Relaxed structures from a DFT study of an ordered monolayer of the amine C18H39N (R-NH2 → RNH2*, R = octadecyl) on bare Cu2O(111)

They can include metastable forms, forms that only their symmetry keeps from distorting, and reference structures, such as a clean host or a free molecule. Many lattices were held, and may come from another functional. Learned potentials proposed many of the starting structures, and made any amorphous part.

A slab (54 C, 32 Cu, 117 H, 3 N and 16 O atoms), relaxed in rev-vdW-DF2 with the first 24 atoms held:
222
Lattice="0 10.3618 0 -5.9824 0 0 0 0 54" pbc="T T F"
O -2.482 1.739 1
O -5.474 6.92 1
Cu -1.04 2.603 1.627
Cu -4.031 7.784 1.627
Cu -2.604 0.077 1.687
Cu -3.858 2.662 1.716
Cu -5.595 5.258 1.687
Cu -0.867 7.843 1.716
O -5.477 3.472 2.111
O -2.486 8.653 2.111
Cu -2.011 4.684 2.224
Cu -5.002 9.865 2.224
O -0.15 0.395 3.472
O -3.141 5.576 3.472
Cu -5.933 3.676 3.914
Cu -2.941 8.857 3.914
Cu -4.649 1.229 4.211
Cu -1.657 1.218 4.158
Cu -4.649 6.399 4.158
Cu -1.658 6.41 4.211
Cu -3.211 3.872 4.252
Cu -0.219 9.053 4.252
O -3.14 2.11 4.836
O -0.149 7.291 4.836
O -0.234 3.799 5.777
O -3.233 9.038 5.772
Cu -4.725 4.676 6.493
Cu -1.714 4.674 6.512
Cu -3.221 7.31 6.505
Cu -4.722 9.889 6.543
Cu -1.741 9.881 6.546
Cu -0.235 2.098 6.565
Cu -3.229 2.097 6.682
Cu -0.2 7.257 6.674
O -3.22 5.557 7.179
O -0.242 0.374 7.29
O -3.295 2.113 8.534
O -0.255 7.24 8.517
Cu -3.256 0.297 8.947
Cu -1.828 8.145 8.909
Cu -4.679 8.19 8.92
Cu -4.857 2.981 9.049
Cu -1.729 3.025 8.974
Cu -0.327 5.438 8.974
Cu -3.395 5.602 9.031
Cu -0.284 0.272 9.161
O -3.233 8.991 9.727
O -0.305 3.82 9.848
N -3.777 5.745 10.928
H -4.546 6.43 10.977
N -0.426 0.075 11.084
H -4.177 4.844 11.231
H -0.973 9.574 11.217
H -4.429 9.721 11.331
H -2.323 7.152 11.425
H -0.991 0.873 11.467
H -1.028 3.208 11.574
H -1.837 5.46 11.659
H -4.708 1.04 11.799
H -2.537 2.593 11.843
C -2.666 6.175 11.807
C -5.138 0.022 11.853
N -1.568 2.56 12.175
C -3.026 6.271 13.286
C -5.284 9.953 13.312
H -3.83 7.018 13.436
H -5.612 8.894 13.355
H -3.175 9.516 13.531
H -5.343 2.373 13.577
C -1.474 2.84 13.609
H -3.43 5.3 13.633
H -0.924 6.063 13.71
H -0.089 0.184 13.818
H -5.692 4.099 13.773
H -3.626 0.808 13.941
H -2.098 3.699 13.934
H -1.535 7.705 13.923
C -3.951 10.117 14.047
C -0.041 3.086 14.078
C -1.785 6.642 14.101
H -1.864 1.959 14.153
C -3.97 9.758 15.535
C -5.924 2.922 15.596
C -1.887 6.383 15.603
H -3.779 2.63 15.668
H -4.225 8.688 15.658
H -1.824 9.512 15.7
H -2.164 5.324 15.771
H -5.734 6.137 15.801
H -0.228 1.883 15.851
H -2.703 6.987 16.044
H -4.777 10.325 16.04
H -2.401 0.768 16.11
H -0.697 3.568 16.086
H -4.294 4.279 16.051
C -4.553 3.213 16.203
H -0.329 7.756 16.209
C -2.635 10.054 16.226
C -0.569 6.681 16.318
C -4.502 2.876 17.695
C -2.598 9.699 17.714
H -4.743 1.803 17.829
H -2.353 2.646 17.816
C -0.554 6.304 17.798
H -2.811 8.62 17.843
H -0.444 9.516 17.837
H -0.784 5.227 17.905
H -4.389 6.082 17.921
H -5.302 3.432 18.222
H -3.412 10.234 18.24
H -1.057 0.756 18.263
H -2.934 4.257 18.257
H -1.364 6.843 18.329
C -3.16 3.178 18.358
H -4.977 7.687 18.373
C -1.26 10.035 18.378
C -5.198 6.606 18.469
C -3.118 2.788 19.837
H -3.332 1.706 19.936
C -5.145 6.211 19.944
C -1.195 9.664 19.861
H -0.966 2.599 19.968
H -5.352 5.127 20.042
H -1.398 8.582 19.977
H -5.023 9.485 19.966
H -2.993 6.021 20.055
H -5.635 0.72 20.411
H -3.935 3.308 20.375
H -1.581 4.193 20.423
H -2.007 10.184 20.405
C -1.786 3.108 20.514
H -5.959 6.725 20.492
H -3.602 7.618 20.507
C -5.836 9.998 20.516
C -3.806 6.534 20.606
C -1.736 2.708 21.988
C -5.765 9.611 21.994
H -1.934 1.622 22.082
H -5.565 2.545 22.113
C -3.745 6.14 22.081
H -5.963 8.526 22.099
H -3.61 9.441 22.097
H -3.943 5.055 22.18
H -1.591 5.972 22.188
H -2.559 3.213 22.533
H -0.597 10.121 22.546
H -4.23 0.67 22.555
H -0.215 4.13 22.573
H -4.562 6.648 22.63
H -2.215 7.561 22.647
C -0.406 3.043 22.662
C -2.408 6.474 22.741
C -4.425 9.945 22.652
C -0.347 2.639 24.135
C -4.353 9.548 24.127
H -0.532 1.551 24.227
C -2.341 6.075 24.215
H -4.54 8.461 24.223
H -2.196 9.404 24.231
H -4.172 2.502 24.252
H -2.525 4.988 24.31
H -0.184 5.934 24.319
H -2.837 0.622 24.699
H -1.173 3.133 24.684
H -4.822 4.076 24.726
H -5.174 10.046 24.68
C -5 2.986 24.807
H -3.163 6.571 24.766
H -0.828 7.514 24.785
C -3.018 9.894 24.788
C -1.007 6.424 24.876
C -4.934 2.569 26.276
C -0.931 6.021 26.348
H -3.108 8.397 26.349
C -2.942 9.488 26.26
H -5.101 1.477 26.355
H -2.775 2.465 26.398
H -1.097 4.93 26.44
H -4.756 5.924 26.439
H -0.784 9.39 26.358
H -1.458 0.587 26.845
H -5.769 3.043 26.828
H -3.773 9.966 26.814
H -3.452 4.024 26.886
H -1.761 6.501 26.902
H -5.429 7.485 26.923
C -1.615 9.856 26.923
C -3.613 2.93 26.955
C -5.585 6.391 27.006
C -3.548 2.499 28.42
C -1.518 9.436 28.391
H -3.7 1.404 28.484
H -3.325 5.921 28.524
C -5.481 5.976 28.474
H -1.658 8.341 28.47
H -5.344 9.368 28.46
H -1.39 2.426 28.556
H -5.621 4.881 28.558
H -0.047 0.556 28.95
H -4.394 2.953 28.97
H -0.332 6.43 29.047
H -4.015 7.463 29.035
C -0.187 9.824 29.038
H -2.352 9.89 28.961
C -2.238 2.869 29.114
H -2.092 3.966 29.067
C -4.148 6.368 29.113
C -0.077 9.407 30.503
H -2.313 1.318 30.617
C -2.175 2.414 30.573
C -4.022 5.936 30.573
H -0.207 8.318 30.615
H -4.134 4.845 30.674
H 0 2.344 30.753
H -5.079 9.673 30.93
H -3.043 6.214 30.996
H -3.027 2.848 31.127
H -0.852 9.897 31.116
H -0.722 3.894 31.245
H -4.8 6.406 31.197
C -0.866 2.801 31.261
H -0.845 2.475 32.312

A slab (54 C, 32 Cu, 117 H, 3 N and 16 O atoms), relaxed in rev-vdW-DF2 with the first 24 atoms held:
222
Lattice="0 10.3618 0 -5.9824 0 0 0 0 54" pbc="T T F"
O -2.482 1.739 1
O -5.474 6.92 1
Cu -1.04 2.603 1.627
Cu -4.031 7.784 1.627
Cu -2.604 0.077 1.687
Cu -3.858 2.662 1.716
Cu -5.595 5.258 1.687
Cu -0.867 7.843 1.716
O -5.477 3.472 2.111
O -2.486 8.653 2.111
Cu -2.011 4.684 2.224
Cu -5.002 9.865 2.224
O -0.15 0.395 3.472
O -3.141 5.576 3.472
Cu -5.933 3.676 3.914
Cu -2.941 8.857 3.914
Cu -4.649 1.229 4.211
Cu -1.657 1.218 4.158
Cu -4.649 6.399 4.158
Cu -1.658 6.41 4.211
Cu -3.211 3.872 4.252
Cu -0.219 9.053 4.252
O -3.14 2.11 4.836
O -0.149 7.291 4.836
O -0.258 3.837 5.767
O -3.223 9.018 5.772
Cu -0.249 2.124 6.535
Cu -4.749 4.695 6.512
Cu -1.744 4.703 6.511
Cu -3.23 7.308 6.538
Cu -4.707 9.874 6.531
Cu -1.726 9.873 6.513
Cu -3.23 2.092 6.675
Cu -0.207 7.29 6.681
O -0.229 0.381 7.232
O -3.252 5.567 7.221
O -3.3 2.111 8.519
O -0.249 7.308 8.53
Cu -1.699 3.043 8.848
Cu -3.355 0.293 8.929
Cu -4.866 3.024 8.921
Cu -4.649 8.201 8.94
Cu -0.253 5.498 8.961
Cu -1.814 8.204 8.987
Cu -0.501 0.488 9.074
Cu -3.171 5.487 9.082
O -0.298 3.848 9.752
O -3.244 9.031 9.785
N -0.998 0.581 10.953
H -1.921 1.043 10.951
N -3.02 5.478 11.004
H -2.13 5.95 11.208
H -3.965 3.642 11.344
H -2.184 3.582 11.328
H -5.924 6.592 11.274
H -5.216 8.732 11.322
H -1.187 9.976 11.254
H -3.79 6.07 11.405
H -0.014 2.322 11.554
H -5.059 0.829 11.74
C -3.053 4.161 11.688
C -0.078 1.271 11.888
N -5.35 6.81 12.101
C -5.263 8.26 12.318
H -3.126 8.265 12.533
H -0.176 8.649 12.85
H -5.759 6.326 12.902
C -4.003 8.652 13.088
H -3.913 9.755 13.061
C -3.037 4.255 13.211
H -0.897 4.509 13.332
C -0.479 1.172 13.359
H -1.456 1.667 13.523
H -0.619 0.111 13.638
H -3.092 3.226 13.608
H -3.949 4.771 13.566
H -1.819 6.016 13.571
C -1.806 4.934 13.807
H -4.396 1.474 13.861
H -5.404 2.895 14.127
C -5.385 1.796 14.245
C -3.97 8.193 14.546
H -3.952 7.087 14.602
H -1.836 8.42 14.832
H -4.908 8.51 15.049
H -2.777 9.869 15.205
C -1.728 4.746 15.319
C -2.775 8.765 15.311
H -1.718 3.662 15.544
H -5.572 5.043 15.489
C -5.444 1.443 15.729
H -5.427 0.342 15.848
H -2.655 5.138 15.784
H -0.546 6.497 15.816
H -3.325 1.739 16.001
C -0.518 5.401 15.979
H -0.419 1.785 16.17
H -4.302 3.161 16.378
C -4.269 2.06 16.489
C -2.746 8.408 16.797
H -2.714 7.308 16.915
H -0.621 8.725 17.051
H -3.694 8.735 17.269
H -1.611 10.14 17.422
C -0.443 5.104 17.476
C -1.567 9.039 17.537
H -0.422 4.007 17.627
H -4.292 5.394 17.672
C -4.198 1.704 17.971
H -1.374 5.455 17.964
H -5.251 6.831 18.046
H -4.151 0.604 18.087
H -2.069 2.032 18.148
C -5.222 5.731 18.172
H -5.132 2.024 18.476
H -3.05 3.445 18.551
C -2.998 2.344 18.667
C -1.506 8.691 19.024
H -1.455 7.591 19.145
H -5.363 9.036 19.237
H -2.449 9.004 19.513
H -0.383 0.077 19.627
C -5.148 5.388 19.659
C -0.321 9.339 19.741
H -5.117 4.288 19.78
H -3.016 5.687 19.858
C -2.885 1.994 20.149
H -0.099 5.718 20.158
H -3.983 7.113 20.25
H -2.826 0.895 20.264
H -0.754 2.335 20.315
C -3.948 6.012 20.365
H -3.813 2.302 20.67
H -1.743 3.742 20.72
C -1.683 2.642 20.835
C -0.23 8.989 21.226
H -0.165 7.89 21.344
H -4.087 9.346 21.418
H -1.169 9.29 21.732
H -5.092 0.384 21.812
C -3.865 5.658 21.848
C -5.025 9.647 21.928
H -3.824 4.557 21.963
H -1.734 5.972 22.039
C -1.573 2.289 22.317
H -1.507 1.19 22.429
H -4.798 5.978 22.354
H -2.71 7.389 22.438
H -5.428 2.641 22.504
C -2.665 6.288 22.551
H -2.507 2.588 22.833
H -0.446 4.042 22.903
C -0.382 2.942 23.015
C -4.924 9.297 23.412
H -4.862 8.198 23.529
H -2.795 9.647 23.599
H -5.859 9.602 23.923
H -3.794 0.687 24
C -2.572 5.933 24.033
H -2.527 4.832 24.146
C -3.731 9.949 24.111
H -0.44 6.246 24.218
C -0.283 2.585 24.498
H -3.502 6.251 24.545
H -0.222 1.485 24.607
H -1.414 7.667 24.61
H -4.14 2.935 24.692
C -1.37 6.567 24.73
H -1.221 2.886 25.008
H -5.14 4.334 25.095
C -5.077 3.234 25.203
C -3.632 9.592 25.593
H -3.574 8.492 25.703
H -1.503 9.93 25.795
H -4.569 9.895 26.104
H -2.497 0.974 26.198
C -1.274 6.221 26.214
H -1.222 5.122 26.336
C -2.441 10.235 26.303
H -5.127 6.548 26.398
C -4.979 2.874 26.685
H -2.207 6.537 26.723
H -4.918 1.773 26.793
H -0.127 7.968 26.771
H -2.852 3.218 26.871
C -0.076 6.87 26.905
H -5.914 3.175 27.197
H -3.847 4.622 27.268
C -3.786 3.523 27.384
C -2.359 9.866 27.783
H -2.316 8.764 27.883
H -0.228 10.164 28.021
H -3.296 10.176 28.286
H -1.201 1.224 28.413
C -5.958 6.545 28.395
C -1.168 0.122 28.514
H -5.907 5.448 28.533
H -3.829 6.856 28.565
C -3.679 3.176 28.869
H -0.905 6.87 28.906
H -4.796 8.292 28.906
H -3.625 2.076 28.988
H -1.549 3.496 29.036
C -4.753 7.2 29.07
H -4.606 3.49 29.388
H -2.523 4.919 29.411
C -2.473 3.823 29.551
C -1.115 10.111 29.996
H -1.108 9.009 30.093
H -4.944 10.342 30.271
H -2.046 0.089 30.488
C -4.661 6.906 30.565
C -5.886 0.339 30.72
H -5.884 1.44 30.656
H -4.61 5.82 30.754
C -2.375 3.498 31.04
H -3.768 7.367 31.017
H -5.544 7.293 31.101
H -2.297 2.411 31.206
H -1.495 3.973 31.502
H -3.268 3.851 31.582
H -5.874 0.063 31.786

A slab (54 C, 32 Cu, 117 H, 3 N and 16 O atoms), relaxed in rev-vdW-DF2 with the first 24 atoms held:
222
Lattice="0 10.3618 0 -5.9824 0 0 0 0 54" pbc="T T F"
O -2.482 1.739 1
O -5.474 6.92 1
Cu -1.04 2.603 1.627
Cu -4.031 7.784 1.627
Cu -2.604 0.077 1.687
Cu -3.858 2.662 1.716
Cu -5.595 5.258 1.687
Cu -0.867 7.843 1.716
O -5.477 3.472 2.111
O -2.486 8.653 2.111
Cu -2.011 4.684 2.224
Cu -5.002 9.865 2.224
O -0.15 0.395 3.472
O -3.141 5.576 3.472
Cu -5.933 3.676 3.914
Cu -2.941 8.857 3.914
Cu -4.649 1.229 4.211
Cu -1.657 1.218 4.158
Cu -4.649 6.399 4.158
Cu -1.658 6.41 4.211
Cu -3.211 3.872 4.252
Cu -0.219 9.053 4.252
O -3.14 2.11 4.836
O -0.149 7.291 4.836
O -0.253 3.809 5.771
O -3.198 9.029 5.777
Cu -4.743 4.676 6.493
Cu -1.732 4.683 6.515
Cu -3.205 7.304 6.515
Cu -4.684 9.884 6.534
Cu -1.698 9.872 6.536
Cu -0.216 2.109 6.559
Cu -3.172 2.092 6.683
Cu -0.187 7.251 6.68
O -3.247 5.554 7.187
O -0.199 0.377 7.271
O -3.185 2.102 8.535
O -0.197 7.24 8.53
Cu -1.786 8.146 8.913
Cu -4.61 8.172 8.935
Cu -3.18 0.293 8.965
Cu -4.753 2.98 9.016
Cu -1.588 2.976 8.95
Cu -0.145 5.438 9.002
Cu -0.253 0.192 9.131
Cu -3.278 5.625 9.05
O -0.195 3.798 9.822
O -3.183 9 9.758
N -2.936 5.717 10.939
H -1.97 6.074 10.93
N -0.387 10.197 11.049
H -2.858 2.542 11.111
H -0.551 9.181 11.101
H -2.876 4.734 11.313
H -4.397 7.21 11.308
H -1.258 0.27 11.386
H -4.317 10.145 11.433
H -5.123 1.323 11.799
C -5.216 0.228 11.896
C -3.748 6.531 11.887
H -0.746 3.006 11.963
N -2.819 3.063 11.998
H -4.405 5.83 12.436
H -3.622 2.771 12.562
H -2.95 8.412 12.626
C -1.551 2.841 12.703
H -1.805 7.081 12.652
C -2.864 7.336 12.858
H -1.461 1.804 13.094
C -5.313 10.19 13.37
H -1.353 4.843 13.482
H -5.326 9.086 13.461
H -3.188 0.021 13.732
H -0.283 0.19 13.806
C -1.396 3.809 13.872
H -4.109 1.508 13.962
C -4.135 0.419 14.149
H -5.234 3.625 14.1
C -3.104 7.1 14.353
H -2.299 3.752 14.514
H -3.162 6.013 14.554
C -0.162 3.52 14.725
H -4.08 7.523 14.661
H -1.015 7.289 14.811
H -1.91 8.798 14.951
H -0.193 2.465 15.061
C -1.973 7.715 15.174
H -5.922 5.479 15.623
C -4.141 0.221 15.664
H -2.001 0.447 15.889
C -0.038 4.425 15.95
H -4.161 9.506 15.915
H -2.904 1.958 16.015
H -5.069 0.651 16.09
C -2.925 0.891 16.311
H -3.902 4.123 16.281
H -0.978 4.371 16.535
C -2.045 7.521 16.686
C -4.846 4.064 16.859
H -2.102 6.441 16.923
H -5.894 7.68 16.953
H -2.974 7.973 17.086
H -0.77 9.212 17.104
H -4.947 3.008 17.178
C -0.828 8.14 17.374
C -2.872 0.799 17.835
H -4.619 6.01 17.776
H -0.721 0.983 17.988
H -1.586 2.519 18.106
C -4.734 4.956 18.094
H -2.913 10.1 18.149
H -3.775 1.275 18.265
C -1.623 1.458 18.423
H -2.628 4.611 18.444
H -5.685 4.909 18.663
C -0.798 8.007 18.894
C -3.577 4.578 19.016
H -4.634 8.186 19.065
H -0.835 6.938 19.176
H -5.496 9.72 19.198
H -3.699 3.529 19.347
H -1.707 8.47 19.327
C -5.538 8.656 19.502
C -1.546 1.383 19.948
H -3.332 6.533 19.907
H -5.374 1.543 20.09
H -0.24 3.089 20.21
C -3.452 5.484 20.24
H -1.596 0.324 20.267
H -2.44 1.87 20.384
C -0.287 2.029 20.527
H -1.347 5.121 20.575
H -4.399 5.452 20.815
C -5.465 8.563 21.024
C -2.29 5.112 21.159
H -3.315 8.744 21.163
H -5.496 7.5 21.332
H -4.175 10.281 21.286
H -2.42 4.071 21.512
H -0.383 9.035 21.466
C -4.213 9.222 21.603
H -2.018 7.082 22.006
C -0.209 1.952 22.052
H -4.038 2.108 22.196
H -4.885 3.656 22.316
H -0.263 0.893 22.37
C -2.142 6.042 22.361
H -1.103 2.441 22.488
C -4.933 2.596 22.632
H -0.034 5.675 22.68
H -3.082 6.03 22.949
C -4.13 9.143 23.126
C -0.972 5.677 23.273
H -1.979 9.314 23.262
H -2.831 0.494 23.382
H -4.166 8.082 23.441
H -1.102 4.642 23.641
H -5.028 9.621 23.567
C -2.875 9.797 23.701
H -0.68 7.657 24.092
C -4.856 2.519 24.157
H -2.703 2.681 24.296
H -3.554 4.226 24.416
H -4.908 1.461 24.477
C -0.81 6.622 24.461
H -5.75 3.008 24.593
C -3.598 3.166 24.734
H -4.683 6.261 24.785
H -1.747 6.625 25.053
C -2.793 9.719 25.225
C -5.622 6.26 25.374
H -0.642 9.879 25.365
H -1.485 1.064 25.479
H -2.836 8.659 25.54
H -5.751 5.223 25.74
H -3.689 10.202 25.664
C -1.536 0.006 25.8
H -5.323 8.236 26.206
C -3.514 3.095 26.259
H -1.362 3.27 26.379
H -2.221 4.81 26.495
H -3.558 2.038 26.583
C -5.469 7.2 26.568
H -4.408 3.581 26.696
C -2.255 3.753 26.823
H -3.365 6.849 26.934
H -0.434 7.21 27.143
C -1.456 10.296 27.325
H -5.286 0.079 27.46
C -4.319 6.82 27.498
H -0.135 1.633 27.562
H -1.508 9.238 27.648
H -2.348 0.427 27.76
H -4.447 5.771 27.824
C -0.193 0.578 27.894
C -2.151 3.696 28.347
H -0.001 3.862 28.438
H -4.039 8.764 28.407
H -0.85 5.408 28.522
H -2.184 2.642 28.682
C -4.204 7.718 28.729
H -3.039 4.183 28.795
C -0.883 4.363 28.881
H -2.128 7.27 29.127
H -5.168 7.713 29.275
C -0.104 0.52 29.42
H -3.915 0.649 29.558
H -4.737 2.219 29.671
C -3.086 7.295 29.681
H -0.164 9.829 29.749
H -0.986 1.024 29.857
C -4.807 1.158 29.96
H -3.274 6.256 30.009
C -0.771 4.343 30.405
H -2.693 9.233 30.605
H -5.82 4.82 30.748
H -0.781 3.312 30.793
H -1.611 4.881 30.872
C -2.947 8.203 30.902
H -4.754 1.103 31.059
H -3.889 8.244 31.474
H -2.157 7.847 31.582

A slab (32 Cu and 16 O atoms), relaxed in rev-vdW-DF2 with the first 24 atoms held:
48
Lattice="0 10.3618 0 -5.9824 0 0 0 0 54" pbc="T T F"
O -2.482 1.739 1
O -5.474 6.92 1
Cu -1.04 2.603 1.627
Cu -4.031 7.784 1.627
Cu -2.604 0.077 1.687
Cu -3.858 2.662 1.716
Cu -5.595 5.258 1.687
Cu -0.867 7.843 1.716
O -5.477 3.472 2.111
O -2.486 8.653 2.111
Cu -2.011 4.684 2.224
Cu -5.002 9.865 2.224
O -0.15 0.395 3.472
O -3.141 5.576 3.472
Cu -5.933 3.676 3.914
Cu -2.941 8.857 3.914
Cu -4.649 1.229 4.211
Cu -1.657 1.218 4.158
Cu -4.649 6.399 4.158
Cu -1.658 6.41 4.211
Cu -3.211 3.872 4.252
Cu -0.219 9.053 4.252
O -3.14 2.11 4.836
O -0.149 7.291 4.836
O -0.24 3.785 5.763
O -3.229 8.965 5.764
Cu -4.706 4.692 6.387
Cu -1.712 9.868 6.392
Cu -0.233 2.07 6.503
Cu -1.74 4.649 6.455
Cu -3.22 7.251 6.504
Cu -4.729 9.829 6.454
Cu -3.209 1.849 6.689
Cu -0.216 7.033 6.689
O -0.219 0.342 7.192
O -3.212 5.525 7.191
O -3.264 1.42 8.524
O -0.271 6.613 8.526
Cu -3.499 4.28 8.607
Cu -0.49 9.466 8.616
Cu -1.776 2.419 9.028
Cu -0.17 4.811 9.013
Cu -4.763 7.601 9.041
Cu -3.164 9.984 9.024
Cu -4.785 2.318 9.094
Cu -1.793 7.509 9.101
O -0.274 3.15 9.754
O -3.264 8.327 9.776

A slab (18 C, 16 Cu, 39 H, 1 N and 8 O atoms), relaxed in rev-vdW-DF2 with the first 12 atoms held:
82
Lattice="2.9912 -5.1809 0 2.9912 5.1809 0 0 0 54" pbc="T T F"
O 3.5 1.739 1
Cu 1.951 -2.578 1.627
Cu 3.378 0.077 1.687
Cu 2.124 2.662 1.716
O 3.496 -1.709 2.111
Cu 0.98 -0.497 2.224
O 2.842 -4.786 3.472
Cu 3.041 -1.505 3.914
Cu 1.334 1.229 4.211
Cu 4.325 1.218 4.158
Cu 2.772 3.872 4.252
O 2.842 2.11 4.836
O 2.753 -1.345 5.77
Cu 2.758 -3.056 6.525
Cu 1.273 -0.48 6.51
Cu 4.241 -0.487 6.519
Cu 2.764 2.102 6.682
O 5.752 0.384 7.205
O 2.668 2.108 8.531
Cu 2.608 0.285 8.947
Cu 4.071 -2.193 8.965
Cu 4.214 3.035 9.019
Cu 5.673 0.369 9.063
O 2.675 -1.343 9.821
N 5.222 0.363 10.944
H 4.398 -0.262 10.968
H 4.875 1.313 11.141
H 1.831 1.246 11.294
H 0.739 -0.946 11.623
C 0.233 -0.031 11.977
C 1.258 1.065 12.226
H 3.728 -3.165 12.46
H 5.689 -0.268 12.922
H 3.834 2.032 12.883
H 2.751 -0.232 13.098
C 2.198 0.69 13.371
C 3.19 1.788 13.751
H 2.635 2.72 13.977
H 1.599 0.429 14.266
H 2.778 -2.54 14.427
H 4.567 0.45 14.756
C 4.062 1.417 14.951
C 2.12 -2.709 15.302
H 1.619 -1.74 15.492
H 3.411 1.241 15.83
H 4.7 -1.887 15.986
H 3.466 -4.06 16.328
C 2.974 -3.084 16.513
C 4.035 -2.04 16.86
H 3.544 -1.063 17.037
H 2.315 -3.242 17.39
H 3.624 3.949 17.544
H 2.372 1.787 17.906
C 1.888 2.77 18.079
C 2.958 3.808 18.418
H 5.465 -0.391 18.589
H 4.216 -2.554 18.954
H 2.546 -0.57 19.11
H 4.278 2.452 19.471
C 3.797 3.436 19.64
C 1.878 -0.71 19.983
H 1.396 0.274 20.153
H 3.13 3.297 20.513
H 4.455 0.093 20.693
H 3.193 -2.069 21.036
C 2.712 -1.086 21.207
C 3.782 -0.053 21.561
H 3.3 0.93 21.734
H 2.04 -1.229 22.075
H 3.356 -4.422 22.287
H 5.097 -1.416 22.606
C 4.612 -0.437 22.786
C 2.686 -4.585 23.154
H 2.199 -3.609 23.347
H 3.937 -0.59 23.651
H 2.289 1.398 23.879
H 1.01 -0.779 24.181
C 0.532 0.2 24.371
C 1.599 1.237 24.725
H 4.132 -2.971 24.965
H 5.844 0.046 25.237
H 2.2 0.925 25.593

A slab (18 C, 16 Cu, 39 H, 1 N and 8 O atoms), relaxed in rev-vdW-DF2 with the first 12 atoms held:
82
Lattice="2.9912 -5.1809 0 2.9912 5.1809 0 0 0 54" pbc="T T F"
O 3.5 1.739 1
Cu 1.951 -2.578 1.627
Cu 3.378 0.077 1.687
Cu 2.124 2.662 1.716
O 3.496 -1.709 2.111
Cu 0.98 -0.497 2.224
O 2.842 -4.786 3.472
Cu 3.041 -1.505 3.914
Cu 1.334 1.229 4.211
Cu 4.325 1.218 4.158
Cu 2.772 3.872 4.252
O 2.842 2.11 4.836
O 2.774 -1.347 5.775
Cu 2.788 -3.059 6.535
Cu 1.291 -0.484 6.522
Cu 4.27 -0.496 6.523
Cu 2.823 2.087 6.681
O 2.777 -4.798 7.226
O 2.84 2.076 8.531
Cu 1.446 -2.229 8.936
Cu 4.273 -2.2 9.01
Cu 2.867 0.269 8.974
Cu 2.902 -4.827 9.085
O 2.834 -1.375 9.802
H 0.823 -0.673 11.039
N 0.246 0.18 10.988
H 0.873 0.951 11.258
H 4.259 -0.435 11.412
H 4.603 2.152 11.412
C 5.066 0.114 11.925
C 4.622 1.519 12.322
H 3.582 1.475 12.694
H 5.353 -0.458 12.83
H 2.266 -0.941 12.894
H 3.582 -3.017 13.051
C 2.526 -3.029 13.391
C 2.124 -1.603 13.77
H 1.041 -1.584 14.008
H 2.508 -3.666 14.299
H 2.624 1.047 14.517
H 3.99 -1.068 14.732
C 2.906 -1.055 14.965
C 2.493 0.359 15.375
H 1.41 0.373 15.606
H 2.775 -1.737 15.829
H 3.088 2.995 16.069
H 4.36 0.845 16.361
C 3.274 0.899 16.574
C 2.903 2.336 16.941
H 1.813 2.395 17.135
H 3.105 0.24 17.449
H 0.497 -0.21 17.642
H 1.761 -2.369 17.963
C 3.662 2.874 18.153
C 3.293 4.313 18.512
H 5.192 -0.805 18.695
H 3.471 2.218 19.026
H 3.882 -3.415 19.214
H 2.143 -0.4 19.551
C 1.052 -0.331 19.731
C 0.688 1.111 20.085
H 2.588 -4.001 20.264
H 0.85 -0.984 20.602
H 4.274 -1.438 20.801
H 2.529 1.571 21.127
C 1.438 1.642 21.306
C 4.069 -2.097 21.668
H 2.978 -2.026 21.847
H 1.233 0.985 22.174
H 4.647 0.527 22.4
H 2.92 3.539 22.706
C 4.821 -1.575 22.892
C 4.46 -0.138 23.267
H 3.372 -0.073 23.468
H 4.622 -2.239 23.755
H 2.065 -2.673 23.993
H 0.333 0.314 24.282
C 5.229 0.388 24.481
C 4.865 1.828 24.84
H 3.796 1.914 25.095
H 5.035 -0.273 25.346
H 2.454 -2.987 25.701

A slab (18 C, 16 Cu, 39 H, 1 N and 8 O atoms), relaxed in rev-vdW-DF2 with the first 12 atoms held:
82
Lattice="2.9912 -5.1809 0 2.9912 5.1809 0 0 0 54" pbc="T T F"
O 3.5 1.739 1
Cu 1.951 -2.578 1.627
Cu 3.378 0.077 1.687
Cu 2.124 2.662 1.716
O 3.496 -1.709 2.111
Cu 0.98 -0.497 2.224
O 2.842 -4.786 3.472
Cu 3.041 -1.505 3.914
Cu 1.334 1.229 4.211
Cu 4.325 1.218 4.158
Cu 2.772 3.872 4.252
O 2.842 2.11 4.836
O 2.769 -1.352 5.776
Cu 2.784 -3.064 6.536
Cu 1.285 -0.487 6.524
Cu 4.266 -0.499 6.519
Cu 2.826 2.072 6.681
O 5.762 0.378 7.231
O 2.828 2.051 8.532
Cu 1.448 -2.289 8.952
Cu 4.258 -2.215 8.991
Cu 2.871 0.248 8.985
Cu 2.842 -4.898 9.094
O 2.821 -1.397 9.806
H 1 -0.71 10.897
N 0.211 -0.043 10.976
H 1.16 1.822 11.206
H 5.405 -0.553 11.398
H 4.66 2.031 11.737
C 3.61 -4.083 11.842
C 2.425 -3.399 12.506
H 3.155 -1.379 12.459
H 1.32 0.743 12.616
C 2.884 -2.129 13.228
H 4.941 1.084 13.225
H 0.922 -1.295 13.643
H 3.81 -2.349 13.797
H 2.718 0.448 14.147
C 1.855 -1.537 14.191
H 1.571 -2.298 14.944
C 2.379 -0.288 14.903
H 0.439 0.608 15.269
H 3.284 -0.556 15.481
H 2.164 2.384 15.672
C 1.366 0.379 15.833
C 1.901 1.662 16.471
H 1.069 -0.334 16.627
H 2.96 -2.654 16.932
H 2.85 1.438 16.997
H 4.693 -0.848 17.235
C 3.92 -2.859 17.448
C 4.46 -1.562 18.05
H 3.679 -3.571 18.262
H 2.533 -0.708 18.547
H 2.434 3.413 18.554
H 4.251 1.118 18.794
C 3.505 -0.9 19.044
C 4.045 0.41 19.62
H 3.289 -1.604 19.87
H 5.023 0.219 20.105
H 2.12 1.249 20.149
H 3.825 3.094 20.363
C 3.103 1.068 20.629
C 3.64 2.384 21.193
H 2.908 0.365 21.461
H 4.629 2.204 21.66
H 4.711 -1.968 21.751
H 0.433 -0.123 21.951
C 2.709 3.033 22.217
C 3.247 4.348 22.783
H 2.527 2.323 23.046
H 1.248 -1.011 23.244
H 4.313 -0.025 23.358
H 3.009 -3.34 23.493
C 5.312 -0.183 23.812
C 2.849 -4.029 24.343
H 5.155 -0.88 24.659
H 0.856 0.992 24.794
H 3.912 1.984 24.935
C 4.912 1.804 25.366
H 2.315 -2.408 25.713
H 4.78 1.16 26.25
